Relaxed surfaces of AgCu2AsS4 (I-42m)

Miller indices refer to the conventional cell with roughly a = 5.6 Å, c = 10.4 Å. A slab's termination, or an adsorbate's site, needn't be the most stable one. Unless it was free, the lattice is the bulk crystal's, which may come from another functional.

A (001) slab (6 Ag, 6 As, 12 Cu and 24 S atoms), relaxed in r2SCAN with the first 16 atoms held:
48
Lattice="5.5303 0 0 0 11.0606 0 0 0 28.2962" pbc="T T F"
S 4.018 1.512 12.286
S 1.512 4.018 12.286
S 4.018 7.043 12.286
S 1.512 9.548 12.286
Cu 2.765 0 13.467
Cu 0 2.765 13.467
Cu 2.765 5.53 13.467
Cu 0 8.295 13.467
S 1.253 1.253 14.648
S 4.278 4.278 14.648
S 1.253 6.783 14.648
S 4.278 9.808 14.648
As 0 0 16.01
Ag 2.765 2.765 16.01
As 0 5.53 16.01
Ag 2.765 8.295 16.01
S 4.784 0.746 7.412
S 0.747 4.783 7.412
S 4.784 6.276 7.412
S 0.747 10.313 7.412
Cu 2.766 0 8.29
Cu 0 2.765 8.29
Cu 2.766 5.53 8.29
Cu 0 8.295 8.29
S 1.551 1.55 9.555
S 3.98 3.98 9.555
S 1.551 7.08 9.555
S 3.98 9.51 9.555
Ag 0 0 10.924
As 2.765 2.765 10.921
Ag 0 5.53 10.924
As 2.765 8.296 10.921
S 4.272 1.259 17.379
S 1.266 4.267 17.376
S 4.272 6.789 17.379
S 1.266 9.797 17.376
Cu 0.031 2.775 18.562
Cu 2.755 5.501 18.567
Cu 0.031 8.306 18.562
Cu 2.755 11.032 18.567
S 1.549 1.5 19.769
S 4.03 3.978 19.768
S 1.549 7.03 19.769
S 4.03 9.508 19.768
Ag 4.809 0.718 20.605
Ag 4.809 6.248 20.605
As 3.009 2.521 21.145
As 3.009 8.051 21.145

A (102) slab (6 Ag, 6 As, 12 Cu and 24 S atoms), relaxed in r2SCAN:
48
Lattice="5.5303 0 0 0 15.0271 0 0 0 24.0686" pbc="T T F"
S 1.118 5.715 7.047
S 1.549 2.226 7.238
As 5.311 7.526 7.222
S 1.318 9.162 7.403
S 1.446 12.915 7.465
Ag 0.457 0.175 7.772
Cu 0.251 3.885 7.906
Cu 0.325 11.043 7.993
Ag 2.653 5.529 9.01
S 3.935 11.018 9.05
Cu 2.586 1.691 9.117
Cu 2.716 9.061 9.172
As 2.754 12.951 9.212
S 4.162 3.403 9.33
S 4.282 7.435 9.267
S 3.982 14.857 9.278
S 1.246 1.586 11.029
Ag 0.013 11.001 11
Cu 5.454 14.712 11.041
As 5.508 3.426 11.139
Cu 5.521 7.141 11.144
S 1.466 8.898 11.098
S 1.506 13.028 11.102
S 1.273 5.27 11.191
Cu 2.756 5.223 12.925
S 4.038 7.095 12.878
As 2.742 8.939 12.93
S 4.232 3.466 12.971
S 4.011 10.778 13.039
Cu 2.689 12.679 13.028
S 4.271 14.363 12.966
Ag 2.778 1.363 13.068
S 1.397 8.961 14.739
S 1.517 4.929 14.802
S 1.217 12.534 14.791
Cu 5.481 3.303 14.896
As 5.519 14.44 14.857
S 1.17 1.347 15.019
Cu 5.351 10.674 14.952
Ag 5.418 6.836 15.059
Cu 3.09 1.321 16.076
Cu 3.016 8.479 16.162
Ag 3.222 12.189 16.297
S 4.211 14.477 16.604
S 4.083 3.203 16.665
As 2.546 4.838 16.846
S 4.314 10.139 16.83
S 3.883 6.649 17.021

A (101) slab (6 Ag, 6 As, 12 Cu and 24 S atoms), relaxed in r2SCAN with the first 18 atoms held:
48
Lattice="6.4157 0 0 -1.6486 9.9806 0 0 0 28.9761" pbc="T T F"
Ag 4.032 1.138 12.059
Ag 0 6.129 12.059
S 1.648 0.601 12.737
S 4.032 5.591 12.737
Cu 0.824 2.671 13.273
Cu 3.208 7.661 13.273
S 5.112 2.299 14.038
S 1.08 7.289 14.038
As 4.032 4.203 14.488
As 0 9.193 14.488
S 1.872 3.846 14.938
S 4.256 8.836 14.938
Cu 4.856 0.745 15.703
Cu 0.824 5.735 15.703
S 2.729 0.085 16.239
S 5.112 5.075 16.239
Ag 1.649 2.277 16.917
Ag 4.032 7.267 16.917
S 2.142 9.26 7.807
S 0.125 4.547 7.974
Ag 5.95 0.149 8.085
Cu 3.472 1.178 8.943
S 3.265 6.066 8.998
Cu -0.961 6.18 9.058
S 1.234 1.314 9.187
As 0.083 3.226 9.631
As 2.297 7.947 9.626
S 4.338 2.784 10.145
S 0.118 7.76 10.139
Cu 3.217 4.687 10.793
Cu -0.913 9.711 10.802
S 3.435 8.887 11.345
S 1.138 3.966 11.443
S 5.676 1.749 17.561
S 1.627 6.745 17.607
Cu 5.02 3.854 18.174
Cu 0.887 8.828 18.183
S 2.82 3.499 18.766
S -1.267 8.447 18.886
As 1.647 5.302 19.33
As 5.715 0.435 19.368
S 3.499 0.157 19.814
Cu 2.054 1.847 19.964
S -0.412 4.84 19.957
Cu 4.658 6.612 19.974
Ag 2.122 8.123 20.952
S 0.225 1.348 21.061
S 2.825 5.909 21.131

A (110) slab (3 Ag, 3 As, 6 Cu and 12 S atoms), relaxed in r2SCAN with the first 8 atoms held:
24
Lattice="6.4157 0 0 -1.6486 6.2003 0 0 0 24.36" pbc="T T F"
S 5.336 0.83 11.111
Cu 3.208 0 11.294
Cu -0.824 3.1 11.294
S 1.304 3.931 11.478
Ag 0 0 13.249
S 2.384 0.865 13.249
As 2.384 3.1 13.249
S 4.543 3.674 13.249
S 0.999 4.165 6.928
S 5.369 0.805 7.562
Cu -0.508 2.963 7.877
Cu 1.773 5.93 7.877
Ag 2.127 3.297 8.97
As 6.414 0.002 9.333
S 2.137 0.729 9.411
S 4.612 3.948 9.411
S 1.274 3.953 15.015
Cu 3.258 0.013 15.247
Cu 5.592 3.048 15.247
S 5.409 0.774 15.39
Ag 2.722 2.84 16.789
S 2.178 0.479 17.171
S 4.864 3.972 17.171
As 6.414 0.002 17.329
